Relaxed structures: Ru(0001) on MoO3(100) (molybdite structure)

The metal film is strained to fit the substrate, and the learned potential PET-MAD placed it. DFT then relaxed the substrate's upper half and the film's two nearest planes, with the rest of the film rigid.

The substrate's slab alone (16 Mo and 48 O atoms), relaxed in r2SCAN+rVV10:
64
Lattice="0 7.8103 0 -7.3532 -3.9052 0 0 0 32.6482" pbc="T T F"
O -4.598 -1.819 5.5
O -4.598 2.086 5.5
O -0.921 2.086 5.5
O -0.921 5.991 5.5
Mo -4.598 -1.655 7.159
Mo -4.598 2.25 7.159
Mo -0.921 2.25 7.159
Mo -0.921 6.155 7.159
O -4.598 0.08 7.38
O -0.921 0.08 7.38
O -4.598 3.985 7.38
O -0.921 3.985 7.38
O -6.436 -1.954 7.696
O -6.436 1.951 7.696
O -2.76 1.951 7.696
O -2.76 5.856 7.696
O -4.597 -1.952 9.528
O -4.597 1.953 9.528
O -0.921 1.953 9.528
O -0.921 5.858 9.528
O -6.435 -0.08 9.838
O -2.759 -0.08 9.838
O -6.435 3.826 9.838
O -2.759 3.826 9.838
Mo -6.435 -2.256 10.062
Mo -6.435 1.65 10.062
Mo -2.759 1.65 10.062
Mo -2.759 5.555 10.062
O -6.434 -2.087 11.723
O -6.434 1.818 11.723
O -2.757 1.818 11.723
O -2.757 5.723 11.723
O -4.596 -0.135 12.405
O -0.919 -0.135 12.405
O -4.596 3.77 12.405
O -0.919 3.771 12.405
Mo -4.597 -0.304 14.065
Mo -0.92 -0.304 14.065
Mo -4.597 3.601 14.065
Mo -0.92 3.601 14.065
O -4.598 -2.033 14.288
O -4.598 1.872 14.288
O -0.921 1.872 14.288
O -0.921 5.777 14.288
O -6.436 0 14.599
O -2.759 0 14.599
O -6.436 3.905 14.599
O -2.759 3.905 14.599
O -4.598 -0.002 16.427
O -0.921 -0.002 16.427
O -4.598 3.903 16.427
O -0.921 3.903 16.427
O -6.436 -1.872 16.744
O -6.436 2.033 16.744
O -2.76 2.033 16.744
O -2.76 5.939 16.744
Mo -6.437 0.298 16.965
Mo -2.76 0.298 16.965
Mo -6.437 4.203 16.965
Mo -2.76 4.203 16.965
O -6.437 0.134 18.621
O -2.76 0.134 18.621
O -6.437 4.04 18.621
O -2.76 4.04 18.621

The strained film alone (36 Ru atoms), relaxed in r2SCAN+rVV10:
36
Lattice="0 7.8103 0 -7.3532 -3.9052 0 0 0 32.6482" pbc="T T F"
Ru -6.066 -0.704 20.937
Ru -3.615 0.597 20.937
Ru -6.066 1.899 20.937
Ru -1.164 1.899 20.937
Ru -3.615 3.201 20.937
Ru -6.066 4.503 20.937
Ru -1.164 4.503 20.937
Ru -3.615 5.804 20.937
Ru -1.164 7.106 20.937
Ru -5.202 -2.007 22.978
Ru -2.75 -0.706 22.978
Ru -5.202 0.596 22.978
Ru -0.299 0.596 22.978
Ru -2.75 1.898 22.978
Ru -5.202 3.2 22.978
Ru -0.299 3.2 22.978
Ru -2.75 4.501 22.978
Ru -0.299 5.803 22.978
Ru -6.059 -0.707 25.098
Ru -3.608 0.594 25.098
Ru -6.059 1.896 25.098
Ru -1.157 1.896 25.098
Ru -3.608 3.198 25.098
Ru -6.059 4.499 25.098
Ru -1.157 4.499 25.098
Ru -3.608 5.801 25.098
Ru -1.157 7.103 25.098
Ru -5.242 -2.009 27.226
Ru -2.791 -0.707 27.226
Ru -5.242 0.594 27.226
Ru -0.34 0.594 27.226
Ru -2.791 1.896 27.226
Ru -5.242 3.198 27.226
Ru -0.34 3.198 27.226
Ru -2.791 4.499 27.226
Ru -0.34 5.801 27.226
